Relaxed structures: I41md NbAs(101) on Im-3m Mo(110)

2 cells of NbAs(101) on 6 of Mo(110), with [1-1-1] along [001]; the film is strained by +2.1% and −2.4% in the plane and +0.4% along its normal. The learned potential PET-MAD placed the film on the substrate, for up to three pairs of terminations. DFT then relaxed up to 6 Å on each side of the interface, with the rest of the substrate held and the rest of the film rigid, and the same atoms of each slab alone.

The interface (16 As, 36 Mo and 16 Nb atoms), relaxed in r2SCAN+rVV10:
68
Lattice="-3.6359 -5.142 0 4.5449 -5.142 0 0 0 38.4" pbc="T T F"
Mo 1.817 -8.996 6.585
Mo -1.819 -6.425 6.585
Mo 0.908 -6.425 6.585
Mo 3.635 -6.425 6.585
Mo -0.001 -3.854 6.585
Mo 2.726 -3.854 6.585
Mo 0 -7.713 8.706
Mo -0.909 -5.142 8.706
Mo 1.818 -5.142 8.706
Mo -1.818 -2.571 8.706
Mo 0.909 -2.571 8.706
Mo 0 0 8.706
Mo -1.818 -6.428 10.931
Mo 0.909 -6.428 10.931
Mo -2.727 -3.856 10.931
Mo 0 -3.857 10.931
Mo 2.727 -3.857 10.931
Mo -0.909 -1.286 10.931
Mo -0.009 -7.712 13.154
Mo 2.723 -7.71 13.16
Mo -3.628 -5.14 13.161
Mo -0.91 -5.141 13.155
Mo 1.822 -5.143 13.15
Mo 0.9 -2.565 13.155
Mo 0.902 -6.436 15.341
Mo -1.83 -6.42 15.402
Mo -2.733 -3.871 15.396
Mo -0.014 -3.846 15.357
Mo 2.728 -3.848 15.36
Mo -0.897 -1.284 15.38
Mo 2.664 -7.687 17.505
Mo -0.827 -5.175 17.545
Mo 1.852 -5.128 17.463
Mo -0.106 -7.785 17.646
Mo 0.924 -2.47 17.624
Mo 0.915 -10.241 17.731
As 0.965 -6.437 19.503
As -1.327 -3.861 19.617
Nb 3.574 -6.483 19.899
Nb 1.297 -3.905 19.928
Nb -1.434 -6.219 20.545
Nb 0.875 -8.739 20.663
As 2.659 -5.002 21.851
As 0.385 -2.426 21.867
As 0.086 -7.14 22.596
As -2.177 -4.593 22.608
Nb 2.681 -7.216 23.192
Nb 0.416 -4.639 23.202
Nb 0.172 -9.33 24.028
Nb -2.1 -6.767 24.041
As 1.898 -5.629 25.131
As -0.375 -3.058 25.131
As -0.633 -7.764 25.961
As -2.906 -5.193 25.961
Nb 1.946 -7.827 26.521
Nb -0.327 -5.256 26.521
Nb 3.056 -4.825 27.361
Nb 0.783 -2.254 27.361
As 1.117 -6.25 28.416
As -1.155 -3.679 28.416
As 2.265 -3.268 29.353
As -0.007 -0.697 29.353
Nb 1.22 -8.402 29.877
Nb -1.052 -5.83 29.877
Nb 2.221 -5.581 30.556
Nb -0.051 -3.01 30.556
As 0.38 -6.632 31.872
As -1.893 -4.061 31.872

The strained slab of I41md NbAs(101) alone (16 As and 16 Nb atoms), relaxed in r2SCAN+rVV10:
32
Lattice="-3.6359 -5.142 0 4.5449 -5.142 0 0 0 25.6" pbc="T T F"
As 0.851 -6.504 6.559
As -1.421 -3.933 6.559
Nb 3.371 -6.583 7.172
Nb 1.099 -4.012 7.172
Nb 0.922 -8.703 7.91
Nb -1.351 -6.132 7.91
As 2.633 -4.967 8.998
As 0.361 -2.396 8.998
As 0.099 -7.123 9.84
As -2.174 -4.552 9.84
Nb 2.689 -7.182 10.38
Nb 0.417 -4.611 10.38
Nb 0.15 -9.329 11.213
Nb -2.122 -6.758 11.213
As 1.885 -5.617 12.32
As -0.387 -3.046 12.32
As -0.646 -7.752 13.15
As -2.918 -5.181 13.15
Nb 1.933 -7.814 13.71
Nb -0.339 -5.243 13.71
Nb 3.043 -4.813 14.55
Nb 0.771 -2.242 14.55
As 1.105 -6.238 15.605
As -1.168 -3.667 15.605
As 2.253 -3.256 16.542
As -0.02 -0.685 16.542
Nb 1.208 -8.389 17.066
Nb -1.064 -5.818 17.066
Nb 2.209 -5.569 17.745
Nb -0.064 -2.998 17.745
As 0.367 -6.62 19.061
As -1.905 -4.049 19.061

The interface (16 As, 36 Mo and 16 Nb atoms), relaxed in r2SCAN+rVV10:
68
Lattice="-3.6359 -5.142 0 4.5449 -5.142 0 0 0 38.4" pbc="T T F"
Mo 1.817 -8.996 6.88
Mo -1.819 -6.425 6.88
Mo 0.908 -6.425 6.88
Mo 3.635 -6.425 6.88
Mo -0.001 -3.854 6.88
Mo 2.726 -3.854 6.88
Mo 0 -7.713 9
Mo -0.909 -5.142 9
Mo 1.818 -5.142 9
Mo -1.818 -2.571 9
Mo 0.909 -2.571 9
Mo 0 0 9
Mo -1.818 -6.428 11.226
Mo 0.909 -6.428 11.226
Mo -2.727 -3.856 11.226
Mo 0 -3.857 11.226
Mo 2.727 -3.857 11.226
Mo -0.909 -1.286 11.226
Mo -0.913 -5.141 13.449
Mo 0.908 -2.577 13.449
Mo 0.005 -7.725 13.457
Mo 1.818 -5.152 13.45
Mo 4.539 -5.146 13.452
Mo -1.821 -2.577 13.457
Mo -1.804 -6.428 15.63
Mo 0.009 -3.829 15.636
Mo 1.812 -8.981 15.7
Mo 0.936 -6.451 15.676
Mo 2.73 -3.86 15.676
Mo -0.907 -1.315 15.696
Mo -0.824 -5.076 17.722
Mo -0.124 -7.747 17.8
Mo 0.074 -0.115 17.802
Mo 1.809 -5.183 17.881
Mo 0.832 -2.68 17.927
Mo 2.653 -7.652 18.174
As -1.504 -6.386 19.672
As 0.854 -8.925 19.78
As -0.4 -3.483 20.237
As 1.853 -5.994 20.354
Nb 2.183 -3.482 20.936
Nb -0.124 -0.963 20.967
Nb 2.028 -8.148 21.843
Nb -0.325 -5.598 21.824
As 3.696 -4.463 22.887
As 1.407 -1.91 22.881
As 1.162 -6.593 23.745
As -1.098 -4.029 23.761
Nb 1.484 -4.096 24.274
Nb -0.793 -1.52 24.273
Nb 1.208 -8.813 25.107
Nb -1.064 -6.242 25.107
As 2.943 -5.101 26.215
As 0.67 -2.53 26.215
As 0.355 -7.293 27.052
As -1.918 -4.722 27.052
Nb 2.953 -7.339 27.515
Nb 0.68 -4.768 27.515
Nb 0.437 -9.455 28.487
Nb -1.836 -6.884 28.487
As 2.118 -5.785 29.368
As -0.155 -3.214 29.368
As -0.373 -7.899 30.559
As -2.646 -5.328 30.559
Nb 2.352 -7.856 30.87
Nb 0.079 -5.285 30.87
Nb 3.024 -5.209 31.573
Nb 0.751 -2.638 31.573

The strained slab of I41md NbAs(101) alone (16 As and 16 Nb atoms), relaxed in r2SCAN+rVV10:
32
Lattice="-3.6359 -5.142 0 4.5449 -5.142 0 0 0 25.6" pbc="T T F"
As 0.898 -8.978 6.836
As -1.374 -6.407 6.836
As 1.94 -6.016 7.629
As -0.332 -3.445 7.629
Nb 2.281 -3.509 8.176
Nb 0.008 -0.938 8.177
Nb 2.002 -8.215 8.978
Nb -0.271 -5.644 8.978
As 3.74 -4.513 10.123
As 1.468 -1.942 10.123
As 1.194 -6.651 10.969
As -1.078 -4.08 10.969
Nb 1.513 -4.141 11.519
Nb -0.759 -1.57 11.519
Nb 1.251 -8.852 12.35
Nb -1.021 -6.281 12.35
As 2.986 -5.14 13.458
As 0.713 -2.569 13.458
As 0.398 -7.332 14.295
As -1.875 -4.761 14.295
Nb 0.723 -4.807 14.759
Nb -1.549 -2.236 14.759
Nb 0.48 -9.494 15.73
Nb -1.793 -6.923 15.73
As 2.161 -5.824 16.611
As -0.111 -3.253 16.611
As -0.33 -7.937 17.802
As -2.602 -5.366 17.802
Nb 2.395 -7.895 18.114
Nb 0.122 -5.324 18.114
Nb 3.067 -5.247 18.816
Nb 0.794 -2.676 18.816
